Relaxed structures from a DFT study of an adlayer of SiF on Ni/Si-terminated NiSi(111)

They can include metastable forms and reference structures, such as a clean host or a free molecule. Learned potentials proposed many of the starting structures, and made any amorphous part.

A slab (F12Ni42Si60), relaxed in rev-vdW-DF2 with the first 51 atoms held:
114
Lattice="12.2077 0 0 -3.6401 9.4845 0 0 0 25" pbc="T T F"
Si 10.925 0.632 6
Si 5.643 3.794 6
Si 0.36 6.955 6
Ni 10.224 2.833 6.214
Ni 4.942 5.995 6.214
Ni -0.341 9.156 6.214
Si 5.426 0.475 6.349
Si 0.144 3.637 6.349
Si 7.069 6.798 6.349
Si 1.746 1.488 6.425
Si 8.671 4.65 6.425
Si 3.389 7.811 6.425
Ni 3.874 2.291 6.56
Ni -1.409 5.453 6.56
Ni 5.516 8.614 6.56
Si 8.455 1.331 6.774
Si 3.172 4.492 6.774
Si -2.11 7.654 6.774
Ni 6.365 2.25 7.511
Ni 1.083 5.412 7.511
Ni 8.008 8.573 7.511
Ni -0.119 1.743 7.78
Ni 6.806 4.905 7.78
Ni 1.523 8.066 7.78
Si 9.998 2.662 8.517
Si 4.716 5.824 8.517
Si -0.567 8.985 8.517
Ni 2.372 1.702 8.731
Ni 9.297 4.863 8.731
Ni 4.015 8.025 8.731
Si 6.102 0.357 8.942
Si 4.499 2.505 8.866
Si 0.82 3.518 8.942
Si -0.783 5.667 8.866
Si 7.745 6.68 8.942
Si 6.142 8.828 8.866
Ni 8.229 1.16 9.077
Ni 2.947 4.321 9.077
Ni -2.336 7.483 9.077
Si 0.603 0.2 9.291
Si 7.528 3.361 9.291
Si 2.246 6.522 9.291
Ni 10.721 1.119 10.028
Ni 5.438 4.28 10.028
Ni 0.156 7.441 10.028
Ni 4.236 0.612 10.296
Ni -1.046 3.773 10.296
Ni 5.879 6.934 10.296
Si 2.147 1.531 11.033
Si 9.072 4.692 11.033
Si 3.789 7.854 11.033
Ni 6.676 0.567 11.294
Ni 1.394 3.728 11.294
Ni 8.319 6.889 11.294
Si 8.844 1.36 11.402
Si 5.123 2.398 11.432
Si 3.561 4.521 11.402
Si -0.159 5.559 11.432
Si -1.721 7.683 11.402
Si 6.766 8.72 11.432
Ni 7.271 3.152 11.53
Ni 1.989 6.313 11.53
Ni -3.294 9.475 11.53
Si -0.311 2.219 11.857
Si 6.614 5.381 11.857
Si 1.332 8.542 11.857
Ni 9.807 3.118 12.58
Ni 4.524 6.279 12.58
Ni -0.758 9.441 12.58
Ni 3.237 2.669 12.793
Ni -2.046 5.83 12.793
Ni 4.88 8.992 12.793
Si 0.98 0.372 13.679
Ni 5.708 2.592 13.703
Si 7.906 3.533 13.68
Ni 0.425 5.753 13.703
Si 2.623 6.694 13.679
Ni 7.35 8.915 13.703
Si 6.529 0.387 13.789
Si 1.246 3.548 13.789
Si 8.171 6.71 13.789
Si 9.39 1.225 14.119
Ni -0.626 1.966 14.145
Si 4.108 4.387 14.119
Ni 6.3 5.127 14.145
Si -1.174 7.548 14.119
Ni 1.017 8.288 14.145
Si 4.024 1.123 14.34
Si -1.258 4.284 14.34
Si 5.667 7.446 14.34
Si 11.688 0.194 15.773
Si 6.404 3.356 15.774
Si 1.122 6.516 15.773
Si 0.852 2.375 15.881
Si 7.777 5.537 15.882
Si 2.495 8.698 15.881
Si 8.444 2.184 16.137
Si 3.162 5.345 16.137
Si -2.12 8.507 16.137
Si 2.737 1.027 16.34
Si 9.661 4.189 16.34
Si 4.379 7.35 16.341
F 10.647 0.115 17.006
F 5.364 3.277 17.007
F 0.082 6.438 17.007
F 5.616 0.182 17.072
F 0.333 3.343 17.072
F 7.258 6.506 17.073
F 8.276 1.205 17.41
F 2.994 4.367 17.411
F -2.288 7.528 17.41
F 3.318 1.389 17.79
F 10.243 4.551 17.79
F 4.96 7.712 17.79

A slab (F12Ni42Si60), relaxed in rev-vdW-DF2 with the first 51 atoms held:
114
Lattice="12.2077 0 0 -3.6401 9.4845 0 0 0 25" pbc="T T F"
Si 10.925 0.632 6
Si 5.643 3.794 6
Si 0.36 6.955 6
Ni 10.224 2.833 6.214
Ni 4.942 5.995 6.214
Ni -0.341 9.156 6.214
Si 5.426 0.475 6.349
Si 0.144 3.637 6.349
Si 7.069 6.798 6.349
Si 1.746 1.488 6.425
Si 8.671 4.65 6.425
Si 3.389 7.811 6.425
Ni 3.874 2.291 6.56
Ni -1.409 5.453 6.56
Ni 5.516 8.614 6.56
Si 8.455 1.331 6.774
Si 3.172 4.492 6.774
Si -2.11 7.654 6.774
Ni 6.365 2.25 7.511
Ni 1.083 5.412 7.511
Ni 8.008 8.573 7.511
Ni -0.119 1.743 7.78
Ni 6.806 4.905 7.78
Ni 1.523 8.066 7.78
Si 9.998 2.662 8.517
Si 4.716 5.824 8.517
Si -0.567 8.985 8.517
Ni 2.372 1.702 8.731
Ni 9.297 4.863 8.731
Ni 4.015 8.025 8.731
Si 6.102 0.357 8.942
Si 4.499 2.505 8.866
Si 0.82 3.518 8.942
Si -0.783 5.667 8.866
Si 7.745 6.68 8.942
Si 6.142 8.828 8.866
Ni 8.229 1.16 9.077
Ni 2.947 4.321 9.077
Ni -2.336 7.483 9.077
Si 0.603 0.2 9.291
Si 7.528 3.361 9.291
Si 2.246 6.522 9.291
Ni 10.721 1.119 10.028
Ni 5.438 4.28 10.028
Ni 0.156 7.441 10.028
Ni 4.236 0.612 10.296
Ni -1.046 3.773 10.296
Ni 5.879 6.934 10.296
Si 2.147 1.531 11.033
Si 9.072 4.692 11.033
Si 3.789 7.854 11.033
Ni 6.724 0.572 11.237
Ni 1.458 3.73 11.199
Ni 8.359 6.903 11.27
Si 8.866 1.357 11.422
Si 5.174 2.39 11.443
Si 3.594 4.551 11.42
Si -0.123 5.551 11.441
Si -1.699 7.699 11.434
Si 6.795 8.713 11.414
Ni 7.303 3.137 11.536
Ni 0.387 0 11.573
Ni 2.011 6.328 11.613
Si -0.31 2.222 11.765
Si 6.595 5.381 11.809
Si 1.333 8.556 11.787
Ni 9.792 3.14 12.574
Ni 4.446 6.316 12.67
Ni -0.827 9.474 12.664
Ni 3.343 2.621 12.796
Ni -1.974 5.782 12.825
Ni 4.928 8.969 12.843
Si 1.288 3.435 13.486
Si 6.53 0.35 13.626
Si 8.196 6.598 13.632
Ni 7.443 8.835 13.624
Si 7.905 3.553 13.724
Ni 0.451 5.628 13.732
Ni 5.819 2.539 13.762
Si 0.96 0.418 13.911
Si 9.583 1.218 14.03
Ni -0.554 2.081 14.016
Si 4.303 4.364 14.043
Si 2.52 6.482 13.992
Ni 1.1 8.408 14.025
Ni 6.403 5.247 14.092
Si -0.975 7.492 14.092
Si 3.987 1.079 14.412
Si 5.7 7.41 14.39
Si -1.347 4.211 14.453
Si 8.377 8.546 15.609
Si 2.423 8.153 15.799
Si 0.931 4.9 15.854
Si 0.46 2.522 16.016
Si 6.61 2.518 15.951
Si 3.211 4.338 16.135
Si 8.552 1.222 16.168
Si 7.257 4.799 16.18
Si -2.02 7.275 16.219
Si 2.804 1.964 16.287
Si 4.695 8.371 16.309
Si 9.635 4.98 16.355
F 7.516 9.074 16.874
F 5.524 2.034 17.078
F 0.368 5.787 17.095
F 1.666 8.127 17.218
F 4.025 5.104 17.3
F 9.39 1.833 17.401
F -0.177 2.129 17.442
F 6.768 5.653 17.469
F -1.326 7.953 17.5
F 2.989 1.258 17.718
F 10.12 4.42 17.786
F 4.953 7.816 17.792

A slab (F12Ni42Si60), relaxed in rev-vdW-DF2 with the first 51 atoms held:
114
Lattice="12.2077 0 0 -3.6401 9.4845 0 0 0 25" pbc="T T F"
Si 10.925 0.632 6
Si 5.643 3.794 6
Si 0.36 6.955 6
Ni 10.224 2.833 6.214
Ni 4.942 5.995 6.214
Ni -0.341 9.156 6.214
Si 5.426 0.475 6.349
Si 0.144 3.637 6.349
Si 7.069 6.798 6.349
Si 1.746 1.488 6.425
Si 8.671 4.65 6.425
Si 3.389 7.811 6.425
Ni 3.874 2.291 6.56
Ni -1.409 5.453 6.56
Ni 5.516 8.614 6.56
Si 8.455 1.331 6.774
Si 3.172 4.492 6.774
Si -2.11 7.654 6.774
Ni 6.365 2.25 7.511
Ni 1.083 5.412 7.511
Ni 8.008 8.573 7.511
Ni -0.119 1.743 7.78
Ni 6.806 4.905 7.78
Ni 1.523 8.066 7.78
Si 9.998 2.662 8.517
Si 4.716 5.824 8.517
Si -0.567 8.985 8.517
Ni 2.372 1.702 8.731
Ni 9.297 4.863 8.731
Ni 4.015 8.025 8.731
Si 6.102 0.357 8.942
Si 4.499 2.505 8.866
Si 0.82 3.518 8.942
Si -0.783 5.667 8.866
Si 7.745 6.68 8.942
Si 6.142 8.828 8.866
Ni 8.229 1.16 9.077
Ni 2.947 4.321 9.077
Ni -2.336 7.483 9.077
Si 0.603 0.2 9.291
Si 7.528 3.361 9.291
Si 2.246 6.522 9.291
Ni 10.721 1.119 10.028
Ni 5.438 4.28 10.028
Ni 0.156 7.441 10.028
Ni 4.236 0.612 10.296
Ni -1.046 3.773 10.296
Ni 5.879 6.934 10.296
Si 2.147 1.531 11.033
Si 9.072 4.692 11.033
Si 3.789 7.854 11.033
Ni 6.711 0.568 11.245
Ni 1.429 3.73 11.245
Ni 8.354 6.891 11.245
Si 8.866 1.347 11.427
Si 3.584 4.509 11.427
Si -1.699 7.67 11.426
Si 5.143 2.383 11.468
Ni 7.29 3.122 11.533
Si -0.14 5.544 11.468
Ni 2.008 6.284 11.533
Si 6.785 8.706 11.469
Ni -3.275 9.445 11.534
Si -0.31 2.212 11.803
Si 6.615 5.373 11.803
Si 1.332 8.535 11.803
Ni 9.778 3.131 12.594
Ni 4.495 6.292 12.594
Ni -0.787 9.453 12.594
Ni 3.282 2.645 12.839
Ni -2.001 5.806 12.839
Ni 4.925 8.968 12.839
Si 6.527 0.323 13.638
Si 1.244 3.486 13.637
Si 8.169 6.647 13.637
Si 0.951 0.4 13.717
Si 7.874 3.561 13.717
Si 2.592 6.72 13.717
Ni 5.8 2.528 13.762
Ni 0.516 5.69 13.762
Ni 7.443 8.851 13.763
Si 9.557 1.212 14.106
Ni -0.553 2.109 14.075
Si 4.274 4.374 14.108
Ni 6.372 5.27 14.076
Si -1.009 7.535 14.106
Ni 1.089 8.43 14.075
Si 3.953 1.083 14.428
Si -1.331 4.245 14.428
Si 5.597 7.407 14.428
Si 6.604 2.529 15.962
Si 1.322 5.691 15.961
Si 8.247 8.852 15.963
Si 0.323 1.656 16.143
Si 7.249 4.817 16.143
Si 1.969 7.979 16.141
Si 8.43 1.072 16.201
Si 3.145 4.231 16.201
Si -2.135 7.395 16.202
Si 2.696 1.883 16.308
Si 9.622 5.047 16.309
Si 4.341 8.209 16.308
F 5.465 2.172 17.071
F 0.18 5.336 17.069
F 7.107 8.493 17.071
F 9.329 1.565 17.451
F -0.187 2.45 17.455
F 4.043 4.725 17.451
F 6.738 5.607 17.457
F -1.236 7.888 17.451
F 1.454 8.775 17.45
F 3.014 1.298 17.772
F 9.94 4.461 17.774
F 4.658 7.621 17.772

A slab (F13Ni42Si61), relaxed in rev-vdW-DF2 with the first 51 atoms held:
116
Lattice="12.2077 0 0 -3.6401 9.4845 0 0 0 25" pbc="T T F"
Si 10.925 0.632 6
Si 5.643 3.794 6
Si 0.36 6.955 6
Ni 10.224 2.833 6.214
Ni 4.942 5.995 6.214
Ni -0.341 9.156 6.214
Si 5.426 0.475 6.349
Si 0.144 3.637 6.349
Si 7.069 6.798 6.349
Si 1.746 1.488 6.425
Si 8.671 4.65 6.425
Si 3.389 7.811 6.425
Ni 3.874 2.291 6.56
Ni -1.409 5.453 6.56
Ni 5.516 8.614 6.56
Si 8.455 1.331 6.774
Si 3.172 4.492 6.774
Si -2.11 7.654 6.774
Ni 6.365 2.25 7.511
Ni 1.083 5.412 7.511
Ni 8.008 8.573 7.511
Ni -0.119 1.743 7.78
Ni 6.806 4.905 7.78
Ni 1.523 8.066 7.78
Si 9.998 2.662 8.517
Si 4.716 5.824 8.517
Si -0.567 8.985 8.517
Ni 2.372 1.702 8.731
Ni 9.297 4.863 8.731
Ni 4.015 8.025 8.731
Si 6.102 0.357 8.942
Si 4.499 2.505 8.866
Si 0.82 3.518 8.942
Si -0.783 5.667 8.866
Si 7.745 6.68 8.942
Si 6.142 8.828 8.866
Ni 8.229 1.16 9.077
Ni 2.947 4.321 9.077
Ni -2.336 7.483 9.077
Si 0.603 0.2 9.291
Si 7.528 3.361 9.291
Si 2.246 6.522 9.291
Ni 10.721 1.119 10.028
Ni 5.438 4.28 10.028
Ni 0.156 7.441 10.028
Ni 4.236 0.612 10.296
Ni -1.046 3.773 10.296
Ni 5.879 6.934 10.296
Si 2.147 1.531 11.033
Si 9.072 4.692 11.033
Si 3.789 7.854 11.033
Ni 6.71 0.571 11.243
Ni 1.452 3.719 11.154
Ni 8.372 6.887 11.208
Si 8.867 1.361 11.431
Si 5.13 2.39 11.44
Si -0.122 5.561 11.44
Si -1.697 7.712 11.383
Ni 7.306 3.148 11.528
Si 3.579 4.504 11.454
Si 6.8 8.704 11.473
Ni 0.359 0.004 11.564
Ni 2.015 6.303 11.557
Si -0.348 2.228 11.829
Si 6.597 5.395 11.825
Si 1.315 8.54 11.851
Ni 9.743 3.147 12.629
Ni 4.457 6.306 12.643
Ni -0.793 9.441 12.592
Ni -1.966 5.85 12.797
Ni 4.965 8.96 12.837
Ni 3.304 2.608 12.982
Si 1.164 3.664 13.364
Si 6.567 0.277 13.566
Ni 5.813 2.495 13.63
Si 8.226 6.662 13.552
Si 7.842 3.676 13.72
Si 0.855 0.189 13.789
Ni 0.466 5.785 13.771
Si 2.548 6.77 13.793
Ni 7.376 8.808 13.88
Si 4.405 4.377 14.037
Si 9.593 1.173 14.113
Ni -0.565 2.219 14.139
Ni 6.407 5.44 14.123
Si -1.052 7.609 14.098
Ni 1.078 8.477 14.193
Si -1.492 4.339 14.457
Si 5.406 7.453 14.531
Si 4.26 1.173 14.699
Si 1.816 1.991 14.921
Si 6.827 2.64 15.66
Si 1.268 5.106 15.744
Si 8.029 8.632 16.051
Si 8.433 1.068 16.187
Si 0.096 3.115 16.213
Si 3.438 4.39 16.174
Si 7.17 4.883 16.237
Si -2.139 7.511 16.202
Si 9.526 5.204 16.341
Si 1.832 8.202 16.265
Si 4.207 8.264 16.462
F 11.765 0.514 16.905
Si 3.912 2.151 16.889
F 1.233 6.571 16.885
F 7.008 7.792 16.994
F 4.102 5.458 17.2
F 9.237 1.65 17.466
F -1.234 7.98 17.458
F 1.307 8.989 17.57
F 6.658 5.247 17.722
F 2.783 1.46 17.797
F -0.074 2.85 17.776
F 10.081 4.657 17.764
F 5.167 2.243 17.908
F 4.57 7.907 17.988

A slab (F13Ni42Si61), relaxed in rev-vdW-DF2 with the first 51 atoms held:
116
Lattice="12.2077 0 0 -3.6401 9.4845 0 0 0 25" pbc="T T F"
Si 10.925 0.632 6
Si 5.643 3.794 6
Si 0.36 6.955 6
Ni 10.224 2.833 6.214
Ni 4.942 5.995 6.214
Ni -0.341 9.156 6.214
Si 5.426 0.475 6.349
Si 0.144 3.637 6.349
Si 7.069 6.798 6.349
Si 1.746 1.488 6.425
Si 8.671 4.65 6.425
Si 3.389 7.811 6.425
Ni 3.874 2.291 6.56
Ni -1.409 5.453 6.56
Ni 5.516 8.614 6.56
Si 8.455 1.331 6.774
Si 3.172 4.492 6.774
Si -2.11 7.654 6.774
Ni 6.365 2.25 7.511
Ni 1.083 5.412 7.511
Ni 8.008 8.573 7.511
Ni -0.119 1.743 7.78
Ni 6.806 4.905 7.78
Ni 1.523 8.066 7.78
Si 9.998 2.662 8.517
Si 4.716 5.824 8.517
Si -0.567 8.985 8.517
Ni 2.372 1.702 8.731
Ni 9.297 4.863 8.731
Ni 4.015 8.025 8.731
Si 6.102 0.357 8.942
Si 4.499 2.505 8.866
Si 0.82 3.518 8.942
Si -0.783 5.667 8.866
Si 7.745 6.68 8.942
Si 6.142 8.828 8.866
Ni 8.229 1.16 9.077
Ni 2.947 4.321 9.077
Ni -2.336 7.483 9.077
Si 0.603 0.2 9.291
Si 7.528 3.361 9.291
Si 2.246 6.522 9.291
Ni 10.721 1.119 10.028
Ni 5.438 4.28 10.028
Ni 0.156 7.441 10.028
Ni 4.236 0.612 10.296
Ni -1.046 3.773 10.296
Ni 5.879 6.934 10.296
Si 2.147 1.531 11.033
Si 9.072 4.692 11.033
Si 3.789 7.854 11.033
Ni 6.705 0.565 11.228
Ni 1.436 3.718 11.212
Ni 8.376 6.887 11.205
Si 8.851 1.343 11.399
Si 3.578 4.518 11.418
Si -0.14 5.554 11.449
Si -1.697 7.719 11.408
Si 5.151 2.389 11.47
Ni 2.014 6.307 11.532
Si 6.797 8.7 11.471
Ni 0.353 0.014 11.573
Ni 7.296 3.152 11.558
Si 6.594 5.395 11.805
Si 1.306 8.54 11.824
Si -0.346 2.249 11.865
Ni 9.716 3.11 12.571
Ni 4.464 6.3 12.614
Ni 2.805 0.004 12.67
Ni -1.989 5.84 12.838
Ni 4.932 8.955 12.812
Ni 3.298 2.65 12.868
Si 1.255 3.58 13.522
Si 8.15 6.663 13.531
Si 6.535 0.336 13.568
Ni 0.534 5.804 13.678
Si 0.821 0.345 13.774
Ni 5.833 2.549 13.772
Si 7.841 3.65 13.768
Si 2.577 6.747 13.775
Ni 7.328 8.835 13.851
Si 9.511 1.17 14.091
Si 4.313 4.391 14.053
Ni 6.357 5.364 14.094
Si -1.013 7.552 14.068
Ni 1.09 8.444 14.123
Ni -0.65 2.299 14.16
Si 4.086 1.116 14.421
Si 10.216 4.293 14.518
Si 5.427 7.428 14.483
Si 0.976 1.72 15.648
Si 1.133 5.186 15.704
Si 8.042 8.618 15.947
Si 6.593 2.603 15.982
Si 3.221 4.321 16.134
Si -2.137 7.507 16.129
Si 8.356 1.083 16.168
Si -0.434 3.54 16.211
Si 1.797 8.232 16.211
Si 6.955 4.928 16.255
Si 3.163 1.996 16.424
Si 4.168 8.238 16.376
Si 9.235 5.344 16.477
F -0.032 0.604 16.821
F 1.15 6.606 16.85
F 5.47 2.21 17.148
F 7.035 8.151 17.117
F 9.294 1.474 17.434
F 3.816 5.09 17.424
F -1.293 8.072 17.393
F 1.319 9.006 17.532
F 6.324 5.511 17.62
F -0.857 3.16 17.711
F 3.086 1.437 17.926
F 4.521 7.772 17.875
F 9.627 4.98 18.005

A slab (F13Ni42Si61), relaxed in rev-vdW-DF2 with the first 51 atoms held:
116
Lattice="12.2077 0 0 -3.6401 9.4845 0 0 0 25" pbc="T T F"
Si 10.925 0.632 6
Si 5.643 3.794 6
Si 0.36 6.955 6
Ni 10.224 2.833 6.214
Ni 4.942 5.995 6.214
Ni -0.341 9.156 6.214
Si 5.426 0.475 6.349
Si 0.144 3.637 6.349
Si 7.069 6.798 6.349
Si 1.746 1.488 6.425
Si 8.671 4.65 6.425
Si 3.389 7.811 6.425
Ni 3.874 2.291 6.56
Ni -1.409 5.453 6.56
Ni 5.516 8.614 6.56
Si 8.455 1.331 6.774
Si 3.172 4.492 6.774
Si -2.11 7.654 6.774
Ni 6.365 2.25 7.511
Ni 1.083 5.412 7.511
Ni 8.008 8.573 7.511
Ni -0.119 1.743 7.78
Ni 6.806 4.905 7.78
Ni 1.523 8.066 7.78
Si 9.998 2.662 8.517
Si 4.716 5.824 8.517
Si -0.567 8.985 8.517
Ni 2.372 1.702 8.731
Ni 9.297 4.863 8.731
Ni 4.015 8.025 8.731
Si 6.102 0.357 8.942
Si 4.499 2.505 8.866
Si 0.82 3.518 8.942
Si -0.783 5.667 8.866
Si 7.745 6.68 8.942
Si 6.142 8.828 8.866
Ni 8.229 1.16 9.077
Ni 2.947 4.321 9.077
Ni -2.336 7.483 9.077
Si 0.603 0.2 9.291
Si 7.528 3.361 9.291
Si 2.246 6.522 9.291
Ni 10.721 1.119 10.028
Ni 5.438 4.28 10.028
Ni 0.156 7.441 10.028
Ni 4.236 0.612 10.296
Ni -1.046 3.773 10.296
Ni 5.879 6.934 10.296
Si 2.147 1.531 11.033
Si 9.072 4.692 11.033
Si 3.789 7.854 11.033
Ni 1.469 3.723 11.119
Ni 8.343 6.896 11.245
Ni 6.701 0.567 11.328
Si 5.178 2.394 11.387
Si 3.596 4.52 11.375
Si -1.713 7.75 11.416
Si 6.762 8.723 11.413
Si 8.878 1.378 11.465
Si -0.129 5.551 11.489
Ni 2.006 6.287 11.526
Ni 0.342 0.05 11.598
Ni 7.331 3.146 11.566
Si 6.562 5.362 11.799
Si 1.274 8.53 11.845
Si -0.288 2.304 11.92
Ni 4.421 6.284 12.604
Ni 2.713 0.02 12.733
Ni 9.799 3.163 12.667
Ni 3.349 2.628 12.772
Ni -1.996 5.846 12.782
Ni 4.913 8.986 12.837
Si 1.503 3.787 13.377
Si 8.141 6.514 13.532
Ni 5.785 2.495 13.631
Ni 7.315 8.691 13.645
Si 6.521 0.262 13.724
Si 7.85 3.635 13.815
Si 2.484 6.555 13.771
Si 0.588 0.493 13.873
Ni 0.271 5.69 13.967
Si 9.939 1.225 14.057
Si 4.186 4.371 14.075
Ni 6.271 5.207 14.062
Si -1.16 7.597 14.122
Ni 1.017 8.389 14.13
Ni -0.362 2.798 14.267
Si 4.017 1.117 14.388
Si 5.529 7.368 14.435
Si 10.305 4.454 14.588
Si 6.829 2.282 15.565
Si 0.685 4.254 15.824
Si 7.664 8.098 15.795
Si 0.843 1.68 15.904
Si 0.805 6.738 15.943
Si 2.28 8.469 16.04
Si 8.754 1.132 16.114
Si 3.05 4.238 16.143
Si 7.016 5.778 16.136
Si -2.311 7.635 16.203
Si 3.133 1.923 16.432
Si 4.551 8.341 16.361
Si 9.32 5.339 16.565
F 6.035 2.849 16.856
F 7.071 8.944 17.067
F 5.473 0.04 17.198
F 0.036 1.375 17.253
F 0.001 4.203 17.304
F -0.136 6.864 17.277
F -1.774 8.716 17.287
F 9.427 1.888 17.366
F 3.487 5.183 17.372
F 6.193 5.492 17.49
F 4.764 7.772 17.849
F 3.417 1.425 17.926
F 9.61 4.644 17.978

A slab (F13Ni42Si61), relaxed in rev-vdW-DF2 with the first 51 atoms held:
116
Lattice="12.2077 0 0 -3.6401 9.4845 0 0 0 25" pbc="T T F"
Si 10.925 0.632 6
Si 5.643 3.794 6
Si 0.36 6.955 6
Ni 10.224 2.833 6.214
Ni 4.942 5.995 6.214
Ni -0.341 9.156 6.214
Si 5.426 0.475 6.349
Si 0.144 3.637 6.349
Si 7.069 6.798 6.349
Si 1.746 1.488 6.425
Si 8.671 4.65 6.425
Si 3.389 7.811 6.425
Ni 3.874 2.291 6.56
Ni -1.409 5.453 6.56
Ni 5.516 8.614 6.56
Si 8.455 1.331 6.774
Si 3.172 4.492 6.774
Si -2.11 7.654 6.774
Ni 6.365 2.25 7.511
Ni 1.083 5.412 7.511
Ni 8.008 8.573 7.511
Ni -0.119 1.743 7.78
Ni 6.806 4.905 7.78
Ni 1.523 8.066 7.78
Si 9.998 2.662 8.517
Si 4.716 5.824 8.517
Si -0.567 8.985 8.517
Ni 2.372 1.702 8.731
Ni 9.297 4.863 8.731
Ni 4.015 8.025 8.731
Si 6.102 0.357 8.942
Si 4.499 2.505 8.866
Si 0.82 3.518 8.942
Si -0.783 5.667 8.866
Si 7.745 6.68 8.942
Si 6.142 8.828 8.866
Ni 8.229 1.16 9.077
Ni 2.947 4.321 9.077
Ni -2.336 7.483 9.077
Si 0.603 0.2 9.291
Si 7.528 3.361 9.291
Si 2.246 6.522 9.291
Ni 10.721 1.119 10.028
Ni 5.438 4.28 10.028
Ni 0.156 7.441 10.028
Ni 4.236 0.612 10.296
Ni -1.046 3.773 10.296
Ni 5.879 6.934 10.296
Si 2.147 1.531 11.033
Si 9.072 4.692 11.033
Si 3.789 7.854 11.033
Ni 6.684 0.564 11.31
Ni 1.393 3.723 11.289
Ni 8.325 6.887 11.274
Si 8.853 1.373 11.393
Si 5.116 2.401 11.401
Si 3.555 4.524 11.389
Si -0.162 5.562 11.426
Si -1.72 7.722 11.399
Si 6.763 8.725 11.416
Ni 0.345 0 11.546
Ni 7.277 3.144 11.54
Ni 1.979 6.319 11.523
Si -0.323 2.228 11.877
Si 6.597 5.363 11.882
Si 1.303 8.557 11.86
Ni 9.788 3.158 12.596
Ni 4.53 6.266 12.558
Ni -0.828 9.464 12.657
Ni 3.256 2.686 12.788
Ni -2.024 5.856 12.79
Ni 4.914 9.009 12.829
Si 8.153 6.557 13.626
Ni 5.679 2.549 13.653
Si 7.882 3.441 13.718
Si 1.275 3.596 13.724
Ni 0.433 5.766 13.707
Si 2.638 6.682 13.664
Ni 7.344 8.777 13.67
Si 0.859 0.372 13.758
Si 6.551 0.381 13.802
Si 4.114 4.408 14.141
Si -1.106 7.532 14.127
Ni 1.07 8.304 14.138
Si 9.393 1.251 14.159
Ni -0.635 2.104 14.177
Ni 6.399 5.097 14.321
Si 5.576 7.38 14.341
Si 3.97 1.111 14.354
Si -1.339 4.378 14.382
Si 6.205 3.069 15.719
Si 1.177 6.466 15.75
Si 8.1 8.521 15.74
Si 0.936 2.516 15.826
Si 2.467 8.732 15.904
Si 10.993 1.163 16.226
Si 8.359 2.251 16.201
Si 3.222 5.352 16.209
Si -1.874 8.327 16.248
Si 2.667 1.016 16.352
Si 9.543 4.334 16.397
Si 7.4 5.358 16.363
Si 4.339 7.402 16.354
F 7.487 7.188 16.763
F 5.148 2.96 16.925
F 0.571 3.625 16.957
F 0.209 6.447 17.042
F 5.539 0.13 17.137
F 8.186 1.275 17.49
F 3.139 4.469 17.554
F -1.917 7.58 17.685
F 5.092 7.846 17.71
F 3.179 1.344 17.836
F 10.836 1.668 17.754
F 10.284 4.57 17.8
F 6.674 5.181 17.797

A slab (F14Ni42Si62), relaxed in rev-vdW-DF2 with the first 51 atoms held:
118
Lattice="12.2077 0 0 -3.6401 9.4845 0 0 0 25" pbc="T T F"
Si 10.925 0.632 6
Si 5.643 3.794 6
Si 0.36 6.955 6
Ni 10.224 2.833 6.214
Ni 4.942 5.995 6.214
Ni -0.341 9.156 6.214
Si 5.426 0.475 6.349
Si 0.144 3.637 6.349
Si 7.069 6.798 6.349
Si 1.746 1.488 6.425
Si 8.671 4.65 6.425
Si 3.389 7.811 6.425
Ni 3.874 2.291 6.56
Ni -1.409 5.453 6.56
Ni 5.516 8.614 6.56
Si 8.455 1.331 6.774
Si 3.172 4.492 6.774
Si -2.11 7.654 6.774
Ni 6.365 2.25 7.511
Ni 1.083 5.412 7.511
Ni 8.008 8.573 7.511
Ni -0.119 1.743 7.78
Ni 6.806 4.905 7.78
Ni 1.523 8.066 7.78
Si 9.998 2.662 8.517
Si 4.716 5.824 8.517
Si -0.567 8.985 8.517
Ni 2.372 1.702 8.731
Ni 9.297 4.863 8.731
Ni 4.015 8.025 8.731
Si 6.102 0.357 8.942
Si 4.499 2.505 8.866
Si 0.82 3.518 8.942
Si -0.783 5.667 8.866
Si 7.745 6.68 8.942
Si 6.142 8.828 8.866
Ni 8.229 1.16 9.077
Ni 2.947 4.321 9.077
Ni -2.336 7.483 9.077
Si 0.603 0.2 9.291
Si 7.528 3.361 9.291
Si 2.246 6.522 9.291
Ni 10.721 1.119 10.028
Ni 5.438 4.28 10.028
Ni 0.156 7.441 10.028
Ni 4.236 0.612 10.296
Ni -1.046 3.773 10.296
Ni 5.879 6.934 10.296
Si 2.147 1.531 11.033
Si 9.072 4.692 11.033
Si 3.789 7.854 11.033
Ni 1.442 3.724 11.195
Ni 6.686 0.569 11.271
Ni 8.314 6.888 11.338
Si 8.852 1.367 11.383
Si 5.132 2.41 11.401
Si 3.58 4.602 11.397
Si -0.121 5.549 11.411
Si -1.727 7.692 11.386
Si 6.781 8.731 11.442
Ni 7.274 3.167 11.536
Ni 1.999 6.348 11.576
Ni -3.275 9.483 11.585
Si -0.326 2.214 11.844
Si 6.538 5.381 11.848
Si 1.335 8.576 11.903
Ni 9.807 3.115 12.582
Ni -0.777 9.475 12.628
Ni 3.272 2.717 12.743
Ni 4.418 6.334 12.734
Ni -2.014 5.745 12.757
Ni 4.913 9 12.786
Si 1.24 3.463 13.491
Si 6.619 0.553 13.682
Ni 5.693 2.668 13.681
Si 7.921 3.534 13.696
Ni 0.428 5.663 13.697
Si 0.965 0.313 13.824
Si 2.439 6.728 13.848
Si 8.161 6.689 13.808
Ni 7.357 8.919 13.756
Si -0.997 7.475 13.875
Si 9.37 1.273 14.096
Si 4.143 4.409 14.134
Ni -0.566 2.05 14.206
Ni 6.368 5.182 14.165
Ni 1.002 8.502 14.299
Si 3.951 1.285 14.357
Si -1.346 4.27 14.44
Si 5.644 7.469 14.394
Si -2.537 7.406 15.635
Si 6.361 3.272 15.744
Si 2.708 8.98 15.743
Si 11.331 0.392 15.775
Si 1.047 5.14 15.787
Si 7.614 5.442 16.026
Si 0.542 2.829 16.1
Si 8.387 2.119 16.166
Si 3.334 5.257 16.234
Si -0.197 8.58 16.209
Si 2.605 1.645 16.317
Si 9.524 4.132 16.437
Si 4.313 7.396 16.354
F -2.002 6.402 16.847
F 5.824 0.462 16.946
Si -2.546 9.361 16.914
F 10.285 0.119 16.978
F 5.412 3.238 17.045
F 0.45 6.074 16.986
F 7.16 6.449 17.215
F 8.211 1.357 17.58
F -0.038 2.665 17.617
F 3.291 1.921 17.745
F 3.421 4.646 17.73
F 0.225 8.457 17.749
F 4.825 7.698 17.843
F 10.071 4.197 17.945
F -2.614 9.099 18.491
